Relaxed point defects in Ge (P63/mmc)

Each is one defect in a periodic cell, named by the atoms that it adds and removes. Nearby atoms may have rearranged, and its site needn't be the most stable one. Unless it was free, the lattice is the bulk crystal's, which may come from another functional.

One Ge vacancy (Ge55, charge -2), loosely relaxed in r2SCAN:
55
Lattice="-8.0077 -6.9348 0 -10.0096 3.4674 0 0 0 -13.143" pbc="T T T"
Ge -6.407 -3.617 -11.9
Ge -13.93 -3.47 -11.875
Ge -12.047 0.038 -11.895
Ge -8.047 0.034 -11.878
Ge -3.971 -0.033 -11.896
Ge -7.898 -6.44 -11.78
Ge -9.516 -3.595 -11.799
Ge -11.839 -4.627 -11.097
Ge -10.042 -1.232 -11.114
Ge -6.065 -1.232 -11.113
Ge -14.169 -1.123 -11.115
Ge -1.878 -1.08 -11.115
Ge -8.038 2.372 -11.129
Ge -8.052 -4.618 -9.031
Ge -11.992 -4.601 -8.63
Ge -10.033 -1.165 -8.628
Ge -6.024 -1.175 -8.635
Ge -14.067 -1.129 -8.637
Ge -1.986 -1.124 -8.636
Ge -8.038 2.332 -8.646
Ge -8.016 -6.839 -7.822
Ge -14.028 -3.476 -7.829
Ge -9.94 -3.51 -7.813
Ge -6.124 -3.526 -7.842
Ge -12.041 0.007 -7.821
Ge -8.029 -0.001 -7.823
Ge -4.021 -0.007 -7.823
Ge -13.993 -3.474 -5.363
Ge -10.007 -3.476 -5.361
Ge -6.006 -3.482 -5.383
Ge -12.011 -0.006 -5.358
Ge -8.001 -0.005 -5.365
Ge -3.987 -0.017 -5.358
Ge -9.998 3.459 -5.367
Ge -9.999 -5.805 -4.509
Ge -16.008 -2.343 -4.528
Ge -12.004 -2.333 -4.499
Ge -8.009 -2.341 -4.541
Ge -4.021 -2.35 -4.512
Ge -10.012 1.13 -4.515
Ge -5.999 1.128 -4.52
Ge -16.033 -2.329 -2.054
Ge -8.024 -2.326 -2.079
Ge -9.968 -5.778 -2.03
Ge -11.996 -2.327 -2.014
Ge -4.023 -2.323 -2.021
Ge -10.008 1.171 -2.032
Ge -6.005 1.151 -2.029
Ge -6.042 -3.472 -1.204
Ge -14.008 -3.449 -1.193
Ge -12.012 0.009 -1.204
Ge -8.013 -0.006 -1.199
Ge -3.981 0.01 -1.209
Ge -17.999 -3.467 -1.107
Ge -9.977 -3.462 -1.13

One Ge vacancy (Ge55, charge -4), loosely relaxed in r2SCAN:
55
Lattice="-8.0077 -6.9348 0 -10.0096 3.4674 0 0 0 -13.143" pbc="T T T"
Ge -8.039 -6.797 -11.866
Ge -13.958 -3.541 -11.868
Ge -6.115 -3.52 -11.899
Ge -11.918 -0.069 -11.865
Ge -8.113 -0.045 -11.884
Ge -4.029 0.103 -11.858
Ge -8.443 -4.337 -11.306
Ge -9.996 -1.615 -11.294
Ge -11.667 -4.387 -11.238
Ge -14.029 -1.145 -11.168
Ge -6.006 -1.142 -11.173
Ge -2.006 -1.146 -11.169
Ge -8.045 2.332 -11.149
Ge -8.064 -4.577 -8.763
Ge -10.038 -1.161 -8.757
Ge -12.031 -4.584 -8.738
Ge -14.046 -1.124 -8.671
Ge -6.027 -1.124 -8.674
Ge -2.024 -1.128 -8.67
Ge -8.037 2.335 -8.659
Ge -8.041 -6.896 -7.834
Ge -14.03 -3.47 -7.831
Ge -10.05 -3.468 -7.803
Ge -6.068 -3.472 -7.846
Ge -12.02 -0.009 -7.838
Ge -8.064 -0.014 -7.841
Ge -4.034 0.035 -7.836
Ge -8.023 -6.924 -5.365
Ge -14.022 -3.46 -5.367
Ge -10.022 -3.464 -5.357
Ge -6.021 -3.459 -5.377
Ge -12.023 -0.012 -5.37
Ge -8.011 -0.005 -5.373
Ge -4.004 0.003 -5.37
Ge -10.026 -5.79 -4.485
Ge -16.029 -2.325 -4.512
Ge -12.026 -2.336 -4.482
Ge -8.026 -2.333 -4.497
Ge -4.017 -2.328 -4.513
Ge -10.024 1.133 -4.52
Ge -6.015 1.137 -4.515
Ge -10.025 -5.663 -1.994
Ge -11.941 -2.35 -1.99
Ge -16.048 -2.293 -2.024
Ge -8.102 -2.342 -2.011
Ge -4.014 -2.29 -2.035
Ge -10.022 1.152 -2.028
Ge -6.016 1.182 -2.029
Ge -8.053 -6.912 -1.195
Ge -14.015 -3.416 -1.195
Ge -6.035 -3.411 -1.213
Ge -12.027 0 -1.194
Ge -8.001 0.003 -1.203
Ge -3.992 0.04 -1.188
Ge -9.998 -3.425 -0.777

One Ge vacancy (Ge55, charge -3, atomic moments summing to 0.6 μB), loosely relaxed in r2SCAN:
55
Lattice="-8.0077 -6.9348 0 -10.0096 3.4674 0 0 0 -13.143" pbc="T T T"
Ge -6.388 -3.655 -11.859
Ge -13.961 -3.48 -11.869
Ge -12.028 0.019 -11.881
Ge -8.041 0.02 -11.869
Ge -3.997 -0.024 -11.875
Ge -7.955 -6.446 -11.769
Ge -9.538 -3.661 -11.779
Ge -11.865 -4.6 -11.119
Ge -10.025 -1.256 -11.138
Ge -6.041 -1.238 -11.138
Ge -14.131 -1.112 -11.14
Ge -1.889 -1.083 -11.134
Ge -8.071 2.385 -11.145
Ge -8.044 -4.616 -9.013
Ge -14.055 -1.125 -8.651
Ge -8.04 2.336 -8.652
Ge -11.998 -4.596 -8.641
Ge -10.029 -1.166 -8.644
Ge -6.014 -1.172 -8.649
Ge -1.988 -1.125 -8.646
Ge -8.021 -6.848 -7.823
Ge -14.03 -3.473 -7.835
Ge -9.948 -3.514 -7.819
Ge -6.114 -3.525 -7.846
Ge -12.036 0.002 -7.828
Ge -8.024 -0.005 -7.832
Ge -4.021 -0.004 -7.829
Ge -13.998 -3.473 -5.37
Ge -10.008 -3.475 -5.364
Ge -6 -3.479 -5.384
Ge -12.008 -0.005 -5.365
Ge -8 -0.01 -5.369
Ge -3.988 -0.015 -5.364
Ge -9.998 3.458 -5.367
Ge -10.001 -5.806 -4.508
Ge -16.007 -2.34 -4.521
Ge -12.008 -2.333 -4.503
Ge -8.006 -2.346 -4.526
Ge -4.011 -2.346 -4.511
Ge -10.009 1.128 -4.512
Ge -5.999 1.127 -4.518
Ge -8.014 -2.33 -2.056
Ge -9.976 -5.765 -2.029
Ge -16.032 -2.308 -2.045
Ge -11.995 -2.319 -2.018
Ge -4.015 -2.313 -2.027
Ge -10.005 1.177 -2.026
Ge -6.003 1.155 -2.027
Ge -6.016 -3.455 -1.168
Ge -14.012 -3.442 -1.193
Ge -12.007 0.016 -1.197
Ge -8.009 -0.001 -1.192
Ge -3.978 0.019 -1.197
Ge -7.992 -6.919 -1.111
Ge -9.987 -3.451 -1.117

One interstitial Ge atom (Ge57, charge +2), relaxed in r2SCAN:
57
Lattice="-8.0077 -6.9348 0 -10.0096 3.4674 0 0 0 -13.143" pbc="T T T"
Ge -14.023 -3.506 -11.976
Ge -6.029 -3.456 -11.967
Ge -10.148 -3.431 -12.003
Ge -8.029 -0.124 -11.993
Ge -11.974 0.044 -12.015
Ge -4.028 -0.016 -11.979
Ge -0.051 -0.021 -11.992
Ge -8.137 -4.556 -11.177
Ge -13.941 -1.121 -11.161
Ge -8.035 2.209 -11.162
Ge -12.05 -4.661 -11.11
Ge -10.053 -1.158 -11.114
Ge -6.004 -1.155 -11.113
Ge -2.038 -1.135 -11.117
Ge -16.098 -2.299 -10.033
Ge -12.06 -4.647 -8.651
Ge -10.069 -1.16 -8.651
Ge -6.027 -1.149 -8.656
Ge -2.053 -1.143 -8.656
Ge -8.114 -4.583 -8.606
Ge -14.002 -1.144 -8.623
Ge -8.05 2.237 -8.609
Ge -14.051 -3.521 -7.807
Ge -10.132 -3.452 -7.787
Ge -6.055 -3.464 -7.817
Ge -8.052 -0.097 -7.804
Ge -12.021 0.017 -7.787
Ge -4.046 -0.023 -7.81
Ge -0.066 -0.028 -7.804
Ge -14.047 -3.496 -5.358
Ge -6.033 -3.492 -5.36
Ge -8.038 -0.032 -5.355
Ge -4.03 -0.024 -5.365
Ge -0.023 -0.012 -5.354
Ge -10.047 -3.494 -5.349
Ge -12.042 -0.019 -5.342
Ge -10.046 -5.828 -4.554
Ge -16.044 -2.351 -4.56
Ge -12.054 -2.353 -4.557
Ge -8.044 -2.364 -4.553
Ge -4.044 -2.35 -4.552
Ge -10.036 1.122 -4.561
Ge -6.038 1.107 -4.556
Ge -10.04 -5.802 -2.083
Ge -16.034 -2.336 -2.093
Ge -12.045 -2.332 -2.089
Ge -8.03 -2.348 -2.083
Ge -4.034 -2.33 -2.08
Ge -10.025 1.131 -2.091
Ge -6.026 1.133 -2.083
Ge -14.037 -3.476 -1.284
Ge -10.038 -3.473 -1.297
Ge -6.021 -3.489 -1.278
Ge -12.027 -0.002 -1.305
Ge -8.021 -0.022 -1.29
Ge -4.024 -0.008 -1.274
Ge -0.013 -0.005 -1.303

One interstitial Ge atom (Ge57, charge -2), loosely relaxed in r2SCAN:
57
Lattice="-8.0077 -6.9348 0 -10.0096 3.4674 0 0 0 -13.143" pbc="T T T"
Ge -8.703 -6.234 -12.179
Ge -9.833 -3.921 -12.099
Ge -13.944 -3.504 -11.887
Ge -5.846 -3.528 -11.877
Ge -8.063 -0.002 -11.879
Ge -4.082 0.013 -11.931
Ge -11.909 0.112 -11.921
Ge -10.06 -1.268 -11.21
Ge -2.042 -1.047 -11.155
Ge -11.95 -4.618 -11.108
Ge -13.816 -1.17 -11.108
Ge -6.046 -1.112 -11.123
Ge -8.05 2.34 -11.129
Ge -6.843 -5.665 -10.734
Ge -8.043 -3.134 -10.603
Ge -9.992 -1.162 -8.714
Ge -5.978 -1.198 -8.654
Ge -1.983 -1.172 -8.674
Ge -7.919 2.197 -8.666
Ge -11.969 -4.644 -8.637
Ge -13.952 -1.203 -8.639
Ge -7.907 -4.714 -8.544
Ge -13.988 -3.536 -7.815
Ge -9.984 -3.484 -7.825
Ge -5.925 -3.517 -7.783
Ge -7.986 -0.097 -7.806
Ge -11.979 -0.036 -7.812
Ge -3.986 -0.049 -7.83
Ge -9.941 3.311 -7.801
Ge -13.969 -3.509 -5.362
Ge -9.981 -3.486 -5.373
Ge -7.972 -0.059 -5.357
Ge -11.983 -0.018 -5.359
Ge -3.99 -0.047 -5.382
Ge -9.973 3.397 -5.354
Ge -5.94 -3.507 -5.339
Ge -10 -5.835 -4.618
Ge -15.978 -2.38 -4.529
Ge -7.961 -2.384 -4.524
Ge -3.97 -2.358 -4.492
Ge -11.986 -2.349 -4.525
Ge -9.975 1.081 -4.507
Ge -5.983 1.1 -4.529
Ge -10.008 -5.817 -2.18
Ge -16.004 -2.366 -2.054
Ge -12.024 -2.311 -2.055
Ge -7.993 -2.338 -2.053
Ge -6.001 1.124 -2.054
Ge -4.016 -2.337 -2.016
Ge -9.993 1.114 -2.041
Ge -10.011 -3.493 -1.334
Ge -0.015 0.001 -1.268
Ge -13.99 -3.487 -1.203
Ge -6.005 -3.515 -1.2
Ge -12.003 0.015 -1.215
Ge -7.986 -0.018 -1.193
Ge -3.982 0.005 -1.241

One interstitial Ge atom (Ge57, charge -4), loosely relaxed in r2SCAN:
57
Lattice="-8.0077 -6.9348 0 -10.0096 3.4674 0 0 0 -13.143" pbc="T T T"
Ge -15.982 -2.351 -12.058
Ge -9.632 -3.422 -11.975
Ge -12.102 -0.308 -11.98
Ge -8.188 0.258 -11.979
Ge -4.052 0.135 -11.934
Ge -13.756 -4.145 -11.842
Ge -0.759 0.045 -11.759
Ge -5.567 -2.936 -11.712
Ge -9.982 -1.147 -11.173
Ge -11.516 -4.585 -11.116
Ge -7.568 -4.248 -11.057
Ge -13.854 -1.709 -11.082
Ge -2.499 -1.538 -11.128
Ge -6.158 -0.656 -11.124
Ge -8.616 2.47 -11.084
Ge -11.925 -4.615 -8.686
Ge -7.955 -4.574 -8.67
Ge -14.012 -1.213 -8.689
Ge -2.081 -1.219 -8.711
Ge -10.024 -1.144 -8.696
Ge -6.046 -1.059 -8.695
Ge -8.08 2.348 -8.692
Ge -14.011 -3.528 -7.889
Ge -5.967 -3.427 -7.865
Ge -0.071 0.001 -7.865
Ge -9.962 -3.451 -7.828
Ge -12.043 -0.053 -7.836
Ge -8.056 0.02 -7.842
Ge -4.015 -0.006 -7.839
Ge -14.038 -3.471 -5.408
Ge -9.966 -3.461 -5.377
Ge -5.96 -3.505 -5.387
Ge -17.963 -3.422 -5.382
Ge -11.998 -0.021 -5.389
Ge -8.016 0.009 -5.393
Ge -3.979 -0.001 -5.389
Ge -9.986 -5.798 -4.557
Ge -11.998 -2.358 -4.58
Ge -7.953 -2.323 -4.56
Ge -5.999 1.131 -4.583
Ge -10.018 1.161 -4.563
Ge -3.98 -2.332 -4.545
Ge -15.981 -2.327 -4.339
Ge -10.002 -5.785 -2.091
Ge -12.005 -2.365 -2.115
Ge -7.958 -2.295 -2.079
Ge -4.002 -2.317 -2.077
Ge -10.065 1.168 -2.087
Ge -6.019 1.154 -2.12
Ge -16.025 -2.323 -1.616
Ge -9.948 -3.451 -1.276
Ge -12.023 -0.049 -1.282
Ge -4.013 0.032 -1.261
Ge -8.041 0.053 -1.277
Ge -13.894 -3.538 -1.118
Ge -5.968 -3.325 -1.049
Ge -0.14 -0.064 -1.048

One interstitial Ge atom (Ge57, charge +1, atomic moments summing to 0.6 μB), loosely relaxed in r2SCAN:
57
Lattice="-8.0077 -6.9348 0 -10.0096 3.4674 0 0 0 -13.143" pbc="T T T"
Ge -14.037 -3.507 -11.952
Ge -10.136 -3.422 -12.008
Ge -8.022 -0.123 -11.981
Ge -4.028 -0.009 -11.971
Ge -0.059 -0.001 -11.97
Ge -11.974 0.059 -12.021
Ge -6.018 -3.474 -11.94
Ge -8.134 -4.55 -11.154
Ge -8.056 2.206 -11.164
Ge -12.046 -4.648 -11.118
Ge -5.992 -1.159 -11.116
Ge -13.922 -1.135 -11.141
Ge -10.055 -1.14 -11.123
Ge -2.038 -1.129 -11.125
Ge -16.083 -2.324 -9.981
Ge -12.057 -4.642 -8.654
Ge -10.068 -1.153 -8.659
Ge -6.014 -1.161 -8.66
Ge -2.061 -1.15 -8.661
Ge -8.109 -4.592 -8.632
Ge -13.991 -1.168 -8.639
Ge -8.071 2.218 -8.614
Ge -14.063 -3.532 -7.82
Ge -10.123 -3.45 -7.792
Ge -6.046 -3.481 -7.832
Ge -8.043 -0.116 -7.811
Ge -12.021 0.018 -7.799
Ge -4.045 -0.022 -7.819
Ge -0.08 -0.027 -7.815
Ge -14.043 -3.495 -5.369
Ge -10.059 -3.482 -5.353
Ge -6.03 -3.495 -5.372
Ge -12.023 -0.002 -5.356
Ge -8.023 -0.038 -5.365
Ge -4.025 -0.023 -5.371
Ge -0.024 -0.018 -5.366
Ge -10.042 -5.821 -4.559
Ge -16.045 -2.356 -4.56
Ge -8.043 -2.366 -4.553
Ge -4.035 -2.351 -4.554
Ge -12.063 -2.337 -4.562
Ge -10.016 1.124 -4.559
Ge -6.031 1.108 -4.552
Ge -10.05 -5.799 -2.087
Ge -16.045 -2.337 -2.09
Ge -12.063 -2.322 -2.099
Ge -8.041 -2.348 -2.08
Ge -4.033 -2.336 -2.08
Ge -10.023 1.142 -2.093
Ge -6.032 1.133 -2.078
Ge -14.045 -3.474 -1.268
Ge -10.064 -3.464 -1.301
Ge -6.025 -3.487 -1.26
Ge -12.014 0.007 -1.305
Ge -8.028 -0.021 -1.276
Ge -4.03 -0.013 -1.269
Ge -0.027 0.002 -1.283
